Relaxed structures from a DFT study of As in place of N at the 180° domain wall on (21-30) in wurtzite AlN

They can include metastable forms and reference structures, such as a clean host or a free molecule. Learned potentials proposed many of the starting structures, and made any amorphous part.

The defect with the wall at one place (Al108AsN107), relaxed in r2SCAN+rVV10:
216
Lattice="9.9454 0 0 0 8.2116 0 -0.0002 2.931 27.5021" pbc="T T T"
N 2.645 0.247 0.373
N 7.617 0.247 0.376
Al 4.558 0.256 0.379
Al 9.529 0.257 0.38
N 0.158 1.986 0.712
Al 2.072 1.974 0.714
N 5.13 1.986 0.711
Al 7.044 1.975 0.716
N 2.642 5.533 1.392
Al 4.561 5.534 1.4
N 7.614 5.533 1.396
Al 9.533 5.535 1.401
N 0.172 7.282 1.701
Al 2.057 7.277 1.692
N 5.145 7.281 1.702
Al 7.029 7.277 1.697
N 2.657 2.596 2.379
Al 4.545 2.593 2.376
N 7.628 2.596 2.383
Al 9.517 2.594 2.375
N 0.17 4.344 2.717
Al 2.06 4.35 2.71
N 5.144 4.344 2.718
Al 7.033 4.351 2.716
N 2.653 7.874 3.383
Al 4.548 7.874 3.391
N 7.624 7.873 3.39
Al 9.519 7.875 3.388
N 0.166 1.418 3.725
Al 2.063 1.417 3.726
N 5.139 1.418 3.727
Al 7.035 1.417 3.732
N 2.654 4.936 4.401
Al 4.549 4.935 4.406
N 7.626 4.936 4.41
Al 9.521 4.936 4.406
N 0.167 6.696 4.725
Al 2.064 6.696 4.726
N 5.141 6.694 4.732
Al 7.037 6.696 4.738
N 2.655 2.005 5.412
Al 4.551 2.004 5.415
N 7.626 2.006 5.421
Al 9.522 2.006 5.413
Al 2.064 3.762 5.747
N 0.168 3.76 5.751
N 5.141 3.76 5.753
Al 7.037 3.763 5.761
N 2.657 7.286 6.411
Al 4.553 7.282 6.42
N 7.626 7.287 6.43
Al 9.521 7.288 6.409
N 0.168 0.831 6.759
Al 2.065 0.828 6.757
N 5.141 0.828 6.765
Al 7.037 0.833 6.771
N 2.655 4.348 7.436
Al 4.556 4.346 7.442
Al 9.524 4.348 7.441
N 7.628 4.349 7.454
N 0.166 6.11 7.739
Al 2.061 6.109 7.749
N 5.147 6.106 7.764
Al 7.038 6.108 7.778
N 2.653 1.415 8.447
Al 9.523 1.422 8.447
Al 4.553 1.417 8.452
N 7.628 1.416 8.465
N 0.156 3.179 8.8
Al 2.05 3.167 8.773
N 5.156 3.17 8.789
Al 7.053 3.177 8.814
N 2.675 6.71 9.419
Al 4.552 6.701 9.445
Al 9.518 6.694 9.419
N 7.624 6.691 9.482
N 0.164 8.438 9.783
Al 2.059 8.443 9.792
N 5.149 8.447 9.8
Al 7.032 8.453 9.817
N 2.675 3.746 10.449
Al 4.546 3.757 10.468
N 7.634 3.774 10.531
Al 9.54 3.788 10.523
N 0.24 5.539 10.695
Al 2.158 5.5 10.73
N 5.078 5.511 10.781
Al 7.003 5.521 10.818
Al 9.502 9.083 11.431
N 2.66 9.019 11.458
Al 4.565 9.052 11.471
N 7.593 9.067 11.493
N 0.237 2.533 11.758
Al 2.144 2.549 11.767
N 5.079 2.585 11.81
Al 6.995 2.581 11.851
Al 0.395 6.324 12.361
N 2.285 6.13 12.512
Al 5.104 6.14 12.563
N 6.996 6.152 12.578
Al 7.701 7.83 12.93
Al 2.77 7.871 12.94
N 9.637 7.93 12.89
N 4.656 7.896 12.95
Al 0.382 2.859 13.581
N 2.283 3.085 13.582
Al 5.093 3.128 13.619
N 6.993 3.119 13.645
Al 2.683 4.913 13.927
N 4.616 4.93 13.946
As 9.562 4.92 13.903
Al 7.299 4.926 13.951
Al 0.247 8.359 14.644
N 2.141 8.414 14.624
Al 5.261 8.44 14.628
N 7.149 8.428 14.626
Al 7.714 1.992 14.95
Al 2.764 1.95 14.989
N 9.616 1.892 14.99
N 4.633 1.959 15.003
N 2.237 5.516 15.7
Al 5.137 5.521 15.691
N 7.01 5.526 15.707
Al 0.368 5.576 15.915
Al 2.765 7.292 16.007
N 4.639 7.301 15.999
Al 7.705 7.254 16.002
N 9.61 7.29 16.077
Al 0.248 2.574 16.67
N 2.147 2.568 16.664
Al 5.248 2.569 16.674
N 7.146 2.577 16.662
Al 2.762 4.31 17.041
N 4.637 4.312 17.036
Al 7.706 4.347 17.007
N 9.613 4.324 17.099
Al 0.258 7.895 17.739
N 2.156 7.866 17.699
Al 5.239 7.865 17.693
N 7.131 7.866 17.695
Al 2.749 9.623 18.033
N 4.646 9.621 18.033
Al 7.723 9.625 18.028
N 9.616 9.64 18.052
N 2.155 4.925 18.72
Al 5.24 4.925 18.712
N 7.133 4.928 18.713
Al 0.257 4.92 18.77
Al 2.749 6.686 19.047
N 4.645 6.685 19.04
Al 7.72 6.689 19.047
N 9.62 6.69 19.066
Al 0.262 10.217 19.738
N 2.16 10.212 19.724
Al 5.236 10.209 19.722
N 7.131 10.21 19.721
Al 2.753 3.755 20.069
N 4.647 3.755 20.064
Al 7.719 3.756 20.065
N 9.613 3.751 20.1
N 2.162 7.278 20.737
Al 5.236 7.276 20.733
N 7.132 7.278 20.737
Al 0.264 7.28 20.751
Al 2.751 9.036 21.074
N 4.647 9.034 21.072
Al 7.722 9.036 21.072
N 9.62 9.036 21.081
Al 0.265 4.345 21.773
N 2.161 4.346 21.755
Al 5.237 4.344 21.752
N 7.131 4.346 21.753
Al 2.752 6.104 22.088
N 4.648 6.103 22.084
Al 7.723 6.104 22.087
N 9.62 6.103 22.096
Al 0.264 9.625 22.77
N 2.162 9.625 22.764
Al 5.237 9.623 22.763
N 7.134 9.625 22.764
Al 2.754 3.171 23.099
N 4.648 3.17 23.099
Al 7.725 3.172 23.098
N 9.62 3.169 23.111
Al 0.266 6.693 23.78
N 2.163 6.691 23.776
Al 5.239 6.692 23.772
N 7.135 6.691 23.776
Al 2.755 8.447 24.108
N 4.65 8.447 24.112
Al 7.727 8.447 24.109
N 9.622 8.448 24.117
Al 0.269 3.758 24.798
N 2.159 3.764 24.786
Al 5.241 3.758 24.791
N 7.13 3.764 24.787
Al 2.757 5.515 25.127
N 4.646 5.513 25.12
Al 7.729 5.516 25.128
N 9.618 5.513 25.125
Al 0.272 9.044 25.809
N 2.157 9.039 25.798
Al 5.245 9.043 25.805
N 7.13 9.038 25.799
Al 2.742 10.785 26.102
N 4.661 10.786 26.108
Al 7.713 10.786 26.103
N 9.632 10.786 26.113
Al 0.257 6.135 26.79
N 2.171 6.123 26.791
Al 5.23 6.134 26.787
N 7.144 6.123 26.792
Al 2.745 7.852 27.122
N 4.657 7.862 27.127
Al 7.716 7.852 27.124
N 9.629 7.863 27.129

The defect with the wall at one place (Al108AsN107), relaxed in r2SCAN+rVV10:
216
Lattice="9.9454 0 0 0 8.2116 0 -0.0002 2.931 27.5021" pbc="T T T"
N 2.643 0.246 0.375
N 7.613 0.246 0.374
Al 4.555 0.257 0.381
Al 9.526 0.258 0.38
N 0.154 1.986 0.712
Al 2.068 1.973 0.716
N 5.126 1.987 0.713
Al 7.04 1.974 0.715
N 2.636 5.533 1.393
Al 4.555 5.535 1.402
N 7.607 5.533 1.393
Al 9.527 5.536 1.4
N 0.166 7.282 1.701
Al 2.051 7.276 1.694
N 5.138 7.282 1.706
Al 7.022 7.277 1.694
N 2.648 2.596 2.382
Al 4.537 2.594 2.377
N 7.62 2.597 2.382
Al 9.509 2.595 2.374
N 0.161 4.345 2.716
N 5.134 4.345 2.72
Al 2.051 4.351 2.711
Al 7.024 4.351 2.712
N 2.642 7.874 3.387
Al 4.536 7.875 3.394
N 7.613 7.875 3.386
Al 9.508 7.876 3.385
N 0.155 1.419 3.723
Al 2.051 1.417 3.728
N 5.127 1.419 3.73
Al 7.023 1.418 3.729
N 2.639 4.938 4.403
Al 4.534 4.937 4.408
N 7.612 4.939 4.405
Al 9.507 4.938 4.402
N 0.153 6.697 4.722
Al 2.051 6.697 4.733
N 5.124 6.696 4.739
Al 7.021 6.698 4.732
N 2.638 2.006 5.416
Al 4.534 2.005 5.419
N 7.609 2.008 5.416
Al 9.506 2.007 5.409
N 0.15 3.761 5.745
Al 2.047 3.763 5.748
N 5.124 3.762 5.755
Al 7.019 3.765 5.753
N 2.637 7.287 6.423
Al 4.531 7.285 6.428
N 7.606 7.29 6.421
Al 9.503 7.291 6.402
N 0.149 0.834 6.756
Al 2.046 0.832 6.764
N 5.12 0.831 6.771
Al 7.016 0.835 6.765
N 2.634 4.348 7.436
Al 4.53 4.348 7.444
N 7.605 4.354 7.443
Al 9.501 4.35 7.431
N 0.15 6.109 7.728
Al 2.046 6.106 7.767
N 5.114 6.108 7.777
Al 7.008 6.113 7.764
Al 9.502 1.429 8.441
N 2.63 1.42 8.458
Al 4.53 1.418 8.464
N 7.605 1.424 8.455
N 0.139 3.186 8.788
Al 2.034 3.18 8.783
N 5.124 3.178 8.796
Al 7.02 3.181 8.797
N 7.596 6.702 9.449
Al 9.492 6.707 9.384
N 2.627 6.689 9.458
Al 4.517 6.696 9.468
N 0.136 8.447 9.774
Al 2.037 8.439 9.793
N 5.119 8.448 9.813
Al 7.008 8.459 9.8
N 2.637 3.778 10.463
Al 4.52 3.767 10.483
N 7.607 3.772 10.5
Al 9.509 3.778 10.498
N 0.136 5.559 10.725
Al 2.032 5.528 10.829
N 5.098 5.519 10.824
Al 6.973 5.526 10.79
N 2.651 8.994 11.482
Al 4.523 9.025 11.514
N 7.604 9.063 11.494
Al 9.496 9.079 11.45
N 0.22 2.546 11.744
Al 2.144 2.549 11.763
N 5.069 2.576 11.814
Al 6.989 2.592 11.822
Al 9.396 6.333 12.265
N 2.637 6.105 12.503
Al 4.53 6.126 12.523
N 7.507 6.168 12.45
Al 2.057 7.835 12.839
Al 6.995 7.897 12.837
N 0.133 7.958 12.813
N 5.095 7.876 12.874
Al 0.392 2.819 13.568
N 2.297 3.038 13.576
N 7.051 3.149 13.611
Al 5.132 3.151 13.618
Al 7.477 4.935 13.917
As 9.817 4.935 13.939
Al 2.635 4.88 13.966
N 4.632 4.913 13.967
N 2.163 8.393 14.646
N 7.162 8.44 14.634
Al 0.241 8.356 14.675
Al 5.243 8.443 14.666
Al 7.73 1.993 14.933
Al 2.79 1.922 14.976
N 9.624 1.889 14.993
N 4.66 1.965 14.997
Al 5.188 5.507 15.662
N 7.074 5.526 15.657
N 2.275 5.512 15.752
Al 0.412 5.596 15.989
Al 2.797 7.28 16.01
N 4.669 7.284 16.006
Al 7.723 7.263 15.989
N 9.621 7.293 16.097
Al 0.277 2.575 16.669
N 2.177 2.562 16.659
Al 5.275 2.568 16.673
N 7.171 2.58 16.651
N 4.684 4.312 17.034
Al 7.733 4.349 16.995
Al 2.807 4.299 17.056
N 9.635 4.319 17.117
N 2.179 7.862 17.704
Al 5.262 7.859 17.698
N 7.152 7.864 17.692
Al 0.282 7.903 17.752
Al 2.77 9.619 18.032
N 4.669 9.617 18.03
Al 7.743 9.626 18.02
N 9.637 9.645 18.054
N 2.179 4.917 18.73
Al 5.265 4.923 18.712
N 7.157 4.93 18.704
Al 0.281 4.913 18.786
Al 2.77 6.681 19.05
N 4.666 6.681 19.043
Al 7.742 6.689 19.043
N 9.643 6.687 19.07
Al 0.281 10.217 19.741
N 2.18 10.209 19.725
Al 5.255 10.206 19.721
N 7.15 10.209 19.716
N 9.629 3.747 20.109
Al 2.774 3.75 20.077
N 4.668 3.752 20.065
Al 7.736 3.755 20.061
N 2.178 7.275 20.741
Al 5.252 7.274 20.734
N 7.149 7.276 20.735
Al 0.282 7.278 20.756
Al 2.767 9.033 21.075
N 4.663 9.032 21.072
Al 7.737 9.036 21.07
N 9.635 9.034 21.082
Al 0.279 4.343 21.779
N 2.175 4.344 21.76
Al 5.251 4.342 21.753
N 7.145 4.345 21.75
Al 2.766 6.102 22.091
N 4.661 6.101 22.085
Al 7.735 6.103 22.087
N 9.632 6.101 22.098
Al 0.274 9.623 22.772
N 2.173 9.623 22.765
Al 5.248 9.621 22.763
N 7.145 9.624 22.761
Al 2.765 3.169 23.103
N 4.659 3.168 23.1
Al 7.734 3.171 23.097
N 9.629 3.167 23.114
Al 0.274 6.692 23.782
N 2.171 6.689 23.778
Al 5.247 6.691 23.773
N 7.143 6.689 23.775
Al 2.762 8.445 24.11
N 4.657 8.447 24.112
Al 7.734 8.446 24.107
N 9.629 8.447 24.117
Al 0.274 3.757 24.801
N 2.164 3.763 24.788
Al 5.247 3.757 24.792
N 7.136 3.763 24.785
Al 2.762 5.514 25.129
N 4.65 5.512 25.121
Al 7.733 5.514 25.128
N 9.622 5.512 25.126
Al 0.274 9.044 25.81
N 2.159 9.037 25.798
Al 5.247 9.043 25.807
N 7.132 9.038 25.797
Al 2.744 10.784 26.104
N 4.663 10.787 26.111
Al 7.715 10.785 26.102
N 9.634 10.786 26.114
Al 0.258 6.135 26.79
N 2.172 6.122 26.792
Al 5.23 6.135 26.788
N 7.143 6.122 26.791
Al 2.744 7.851 27.123
N 4.657 7.863 27.128
Al 7.715 7.851 27.122
N 9.628 7.863 27.129

The defect with the wall at one place (Al108AsN107), relaxed in r2SCAN+rVV10:
216
Lattice="9.9454 0 0 0 8.2116 0 -0.0002 2.931 27.5021" pbc="T T T"
N 2.645 0.245 0.376
N 7.616 0.246 0.375
Al 4.558 0.257 0.382
Al 9.53 0.258 0.382
N 0.157 1.986 0.712
Al 2.071 1.973 0.717
N 5.128 1.987 0.713
Al 7.042 1.974 0.715
N 2.638 5.532 1.395
Al 4.557 5.535 1.403
N 7.61 5.532 1.393
Al 9.529 5.535 1.401
N 0.169 7.282 1.702
Al 2.053 7.276 1.696
N 5.14 7.282 1.706
Al 7.024 7.276 1.694
N 2.65 2.596 2.383
Al 4.538 2.594 2.377
N 7.622 2.596 2.381
Al 9.511 2.594 2.374
N 0.163 4.344 2.717
N 5.135 4.345 2.721
Al 2.053 4.35 2.714
Al 7.025 4.35 2.711
N 2.643 7.873 3.39
Al 4.537 7.874 3.394
N 7.614 7.874 3.386
Al 9.51 7.875 3.386
N 0.156 1.418 3.723
Al 2.052 1.417 3.73
N 5.128 1.419 3.729
Al 7.024 1.417 3.727
N 2.64 4.937 4.408
Al 4.535 4.936 4.409
N 7.613 4.937 4.404
Al 9.508 4.936 4.403
N 0.154 6.696 4.724
Al 2.051 6.697 4.737
N 5.125 6.695 4.738
Al 7.021 6.696 4.731
N 2.638 2.007 5.418
Al 4.533 2.005 5.418
N 7.609 2.006 5.414
Al 9.506 2.006 5.407
N 0.151 3.76 5.747
Al 2.047 3.764 5.756
N 5.122 3.762 5.756
Al 7.018 3.762 5.751
N 2.635 7.287 6.429
Al 4.53 7.285 6.427
N 7.607 7.287 6.418
Al 9.504 7.289 6.403
N 0.148 0.832 6.753
Al 2.045 0.833 6.767
N 5.119 0.83 6.768
Al 7.015 0.831 6.76
Al 4.527 4.348 7.445
N 7.603 4.35 7.44
Al 9.501 4.348 7.431
N 2.631 4.35 7.449
N 0.151 6.106 7.731
Al 2.046 6.11 7.778
N 5.113 6.108 7.775
Al 7.007 6.108 7.759
Al 9.498 1.428 8.436
N 2.63 1.424 8.459
Al 4.526 1.418 8.459
N 7.601 1.419 8.45
N 0.138 3.182 8.788
Al 2.034 3.181 8.804
N 5.114 3.176 8.797
Al 7.012 3.176 8.793
N 7.6 6.694 9.442
Al 9.498 6.703 9.388
N 2.626 6.699 9.473
Al 4.516 6.696 9.467
N 0.145 8.446 9.761
Al 7.003 8.447 9.79
Al 2.043 8.459 9.806
N 5.11 8.451 9.81
N 2.61 3.768 10.501
Al 4.505 3.762 10.485
N 7.601 3.76 10.489
Al 9.5 3.783 10.482
N 0.143 5.56 10.738
Al 2.047 5.533 10.847
N 5.097 5.515 10.807
Al 6.973 5.514 10.777
Al 9.504 9.047 11.427
N 2.628 9.045 11.503
Al 4.511 9.038 11.507
N 7.61 9.034 11.476
N 0.156 2.547 11.778
N 5.106 2.578 11.815
Al 6.974 2.563 11.812
Al 2.055 2.596 11.876
Al 9.376 6.32 12.281
N 7.514 6.146 12.445
N 2.705 6.121 12.531
Al 4.589 6.12 12.53
N 0.141 7.945 12.807
Al 2.074 7.856 12.84
Al 6.996 7.882 12.827
N 5.098 7.891 12.856
Al 9.389 2.846 13.453
N 7.481 3.049 13.531
N 2.722 3.162 13.537
Al 4.64 3.169 13.537
Al 2.302 4.93 13.932
N 5.148 4.933 13.88
Al 7.147 4.901 13.873
As 9.908 4.937 13.932
N 2.173 8.43 14.64
N 7.145 8.38 14.64
Al 0.254 8.39 14.663
Al 5.237 8.438 14.652
Al 7.649 1.905 15.025
N 9.569 1.873 15.019
Al 2.775 1.96 14.975
N 4.698 1.966 14.999
N 2.295 5.535 15.748
Al 5.252 5.512 15.675
N 7.148 5.497 15.685
Al 0.406 5.603 16.003
Al 7.756 7.232 15.992
Al 2.809 7.3 16.004
N 4.679 7.276 15.998
N 9.649 7.307 16.091
Al 0.275 2.577 16.65
N 2.178 2.579 16.652
Al 5.268 2.574 16.676
N 7.154 2.575 16.69
Al 2.815 4.316 17.045
N 4.69 4.322 17.023
Al 7.758 4.336 17.012
N 9.653 4.315 17.127
N 2.19 7.872 17.702
Al 5.271 7.862 17.692
N 7.165 7.857 17.689
Al 0.293 7.91 17.751
Al 2.773 9.628 18.029
N 4.669 9.618 18.031
Al 7.752 9.616 18.04
N 9.645 9.65 18.055
N 2.192 4.924 18.727
Al 5.275 4.925 18.71
N 7.166 4.925 18.713
Al 0.294 4.913 18.792
Al 2.781 6.689 19.047
N 4.677 6.684 19.04
Al 7.751 6.685 19.045
N 9.653 6.689 19.068
Al 0.288 10.22 19.741
N 2.186 10.214 19.724
Al 5.26 10.206 19.721
N 7.156 10.206 19.726
N 9.637 3.749 20.113
Al 2.782 3.755 20.075
N 4.676 3.753 20.062
Al 7.743 3.753 20.069
N 2.186 7.277 20.739
Al 5.26 7.275 20.733
N 7.157 7.276 20.736
Al 0.289 7.279 20.755
Al 2.773 9.036 21.074
N 4.669 9.033 21.072
Al 7.745 9.034 21.076
N 9.642 9.035 21.083
Al 0.286 4.344 21.782
N 2.183 4.346 21.759
Al 5.258 4.343 21.753
N 7.151 4.345 21.756
Al 2.772 6.104 22.09
N 4.667 6.102 22.084
Al 7.742 6.102 22.088
N 9.639 6.103 22.098
Al 0.281 9.624 22.773
N 2.179 9.625 22.765
Al 5.253 9.622 22.764
N 7.151 9.624 22.765
Al 2.771 3.17 23.102
N 4.664 3.169 23.1
Al 7.74 3.17 23.101
N 9.635 3.167 23.116
Al 0.28 6.693 23.782
N 2.176 6.69 23.777
Al 5.252 6.691 23.773
N 7.148 6.689 23.776
Al 2.767 8.446 24.11
N 4.662 8.447 24.113
Al 7.739 8.445 24.11
N 9.634 8.447 24.119
Al 0.279 3.757 24.802
N 2.169 3.763 24.789
Al 5.251 3.757 24.793
N 7.14 3.763 24.787
Al 2.766 5.515 25.129
N 4.655 5.512 25.121
Al 7.738 5.514 25.129
N 9.627 5.512 25.126
Al 0.279 9.044 25.811
N 2.164 9.038 25.799
Al 5.251 9.043 25.808
N 7.136 9.037 25.799
Al 2.748 10.784 26.105
N 4.666 10.787 26.112
Al 7.719 10.784 26.103
N 9.638 10.786 26.116
Al 0.262 6.136 26.791
N 2.175 6.122 26.793
Al 5.233 6.135 26.788
N 7.147 6.122 26.792
Al 2.747 7.851 27.124
N 4.66 7.863 27.13
Al 7.718 7.851 27.123
N 9.632 7.863 27.13

The defect with the wall at one place (Al108AsN107), relaxed in r2SCAN+rVV10:
216
Lattice="9.9454 0 0 0 8.2116 0 -0.0002 2.931 27.5021" pbc="T T T"
N 2.645 0.245 0.377
N 7.615 0.246 0.375
Al 4.558 0.258 0.382
Al 9.529 0.258 0.382
N 0.157 1.986 0.713
Al 2.071 1.973 0.718
N 5.128 1.988 0.713
Al 7.042 1.974 0.715
N 2.638 5.531 1.396
Al 4.556 5.534 1.404
N 7.609 5.532 1.393
Al 9.529 5.535 1.402
N 0.168 7.282 1.702
Al 2.053 7.276 1.697
N 5.139 7.282 1.706
Al 7.024 7.276 1.694
N 2.649 2.595 2.385
Al 4.537 2.593 2.378
N 7.621 2.595 2.382
Al 9.51 2.594 2.375
N 0.162 4.344 2.718
Al 2.052 4.349 2.715
N 5.134 4.344 2.722
Al 7.024 4.349 2.712
N 2.642 7.872 3.391
Al 4.536 7.873 3.395
N 7.614 7.872 3.386
Al 9.509 7.874 3.387
N 0.155 1.417 3.724
Al 2.051 1.416 3.732
N 5.127 1.418 3.73
Al 7.022 1.416 3.728
N 2.639 4.935 4.41
Al 4.533 4.934 4.41
N 7.611 4.935 4.405
Al 9.507 4.935 4.405
N 0.153 6.694 4.724
Al 2.05 6.696 4.738
N 5.123 6.694 4.738
Al 7.02 6.695 4.731
N 2.637 2.005 5.421
Al 4.532 2.003 5.419
N 7.608 2.004 5.415
Al 9.505 2.005 5.409
N 0.149 3.758 5.749
Al 2.046 3.762 5.759
N 5.12 3.76 5.758
Al 7.016 3.76 5.751
N 2.634 7.285 6.429
Al 4.528 7.283 6.427
N 7.605 7.285 6.418
Al 9.502 7.287 6.403
N 0.146 0.831 6.756
Al 2.043 0.831 6.77
N 5.117 0.828 6.769
Al 7.013 0.829 6.762
Al 4.525 4.345 7.447
N 7.601 4.347 7.441
Al 9.499 4.345 7.434
N 2.629 4.347 7.452
N 0.149 6.104 7.729
Al 2.044 6.108 7.778
N 5.111 6.106 7.774
Al 7.006 6.106 7.758
Al 9.496 1.425 8.439
N 2.627 1.421 8.463
Al 4.524 1.415 8.461
N 7.599 1.416 8.452
N 0.136 3.179 8.793
Al 2.032 3.178 8.808
N 5.111 3.173 8.8
Al 7.01 3.173 8.793
N 7.598 6.692 9.439
Al 9.495 6.702 9.385
N 2.623 6.696 9.473
Al 4.513 6.693 9.464
N 0.142 8.444 9.765
N 5.109 8.447 9.811
Al 7.003 8.443 9.796
Al 2.042 8.455 9.812
N 2.609 3.764 10.507
Al 4.504 3.757 10.491
N 7.597 3.76 10.488
Al 9.497 3.776 10.492
N 0.142 5.556 10.732
Al 2.046 5.533 10.848
N 5.094 5.513 10.802
Al 6.969 5.514 10.773
Al 9.501 9.052 11.429
N 2.625 9.036 11.511
Al 4.512 9.036 11.504
N 7.603 9.027 11.481
N 0.148 2.55 11.797
N 5.098 2.579 11.83
Al 6.976 2.561 11.807
Al 2.05 2.59 11.875
Al 9.368 6.314 12.265
N 7.503 6.148 12.439
N 2.705 6.121 12.529
Al 4.594 6.111 12.523
N 0.151 7.937 12.814
Al 2.054 7.854 12.874
N 5.118 7.89 12.873
Al 6.991 7.887 12.868
Al 9.387 2.825 13.507
N 7.52 3.049 13.524
N 2.712 3.139 13.572
Al 4.598 3.149 13.566
Al 2.305 4.935 13.93
N 5.136 4.92 13.874
Al 7.148 4.903 13.861
As 9.906 4.942 13.92
N 2.635 8.437 14.568
N 7.633 8.401 14.559
Al 9.557 8.373 14.578
Al 4.551 8.468 14.556
N 0.162 1.887 14.934
Al 7.025 1.916 14.914
Al 2.08 1.972 14.9
N 5.127 1.973 14.93
N 2.289 5.532 15.747
Al 5.252 5.521 15.662
N 7.142 5.495 15.673
Al 0.402 5.61 15.991
Al 7.732 7.216 16.025
Al 2.801 7.278 16.043
N 4.7 7.274 16.003
N 9.651 7.298 16.112
Al 0.267 2.587 16.699
N 2.189 2.589 16.684
Al 5.26 2.586 16.701
N 7.185 2.573 16.677
Al 2.819 4.314 17.044
N 4.691 4.331 17.018
Al 7.761 4.329 16.998
N 9.652 4.325 17.125
Al 0.296 7.912 17.749
N 2.189 7.878 17.71
Al 5.273 7.866 17.681
N 7.159 7.862 17.694
Al 2.779 9.634 18.027
N 4.671 9.62 18.03
Al 7.753 9.62 18.024
N 9.641 9.646 18.062
N 2.194 4.93 18.726
Al 5.277 4.932 18.707
N 7.168 4.928 18.704
Al 0.296 4.922 18.791
N 4.678 6.69 19.038
Al 7.753 6.686 19.047
Al 2.783 6.691 19.054
N 9.654 6.694 19.072
Al 0.291 10.221 19.747
N 2.189 10.216 19.726
Al 5.264 10.208 19.722
N 7.158 10.208 19.719
Al 2.783 3.758 20.073
N 4.678 3.757 20.058
Al 7.744 3.755 20.062
N 9.639 3.752 20.11
N 2.187 7.281 20.742
Al 5.262 7.278 20.732
N 7.158 7.278 20.736
Al 0.29 7.282 20.757
Al 2.775 9.039 21.076
N 4.671 9.036 21.072
Al 7.745 9.037 21.072
N 9.643 9.038 21.085
Al 0.287 4.346 21.781
N 2.184 4.348 21.759
Al 5.259 4.345 21.75
N 7.153 4.347 21.751
Al 2.773 6.106 22.091
N 4.669 6.104 22.083
Al 7.743 6.104 22.088
N 9.64 6.104 22.099
Al 0.281 9.626 22.775
N 2.18 9.627 22.766
Al 5.255 9.624 22.764
N 7.152 9.625 22.763
Al 2.771 3.172 23.102
N 4.665 3.171 23.098
Al 7.741 3.172 23.098
N 9.636 3.17 23.115
Al 0.281 6.694 23.784
N 2.177 6.691 23.779
Al 5.253 6.692 23.773
N 7.149 6.691 23.776
Al 2.768 8.447 24.111
N 4.663 8.448 24.113
Al 7.739 8.447 24.109
N 9.635 8.449 24.119
Al 0.279 3.759 24.802
N 2.169 3.764 24.789
Al 5.252 3.759 24.792
N 7.141 3.764 24.785
Al 2.767 5.516 25.13
N 4.655 5.514 25.121
Al 7.738 5.515 25.128
N 9.627 5.513 25.127
Al 0.279 9.045 25.812
N 2.164 9.038 25.8
Al 5.251 9.044 25.808
N 7.136 9.038 25.798
Al 2.748 10.785 26.105
N 4.667 10.788 26.111
Al 7.719 10.785 26.102
N 9.638 10.787 26.115
Al 0.262 6.136 26.792
N 2.176 6.122 26.794
Al 5.233 6.136 26.789
N 7.147 6.122 26.792
Al 2.746 7.851 27.125
N 4.66 7.864 27.13
Al 7.718 7.851 27.123
N 9.632 7.863 27.131
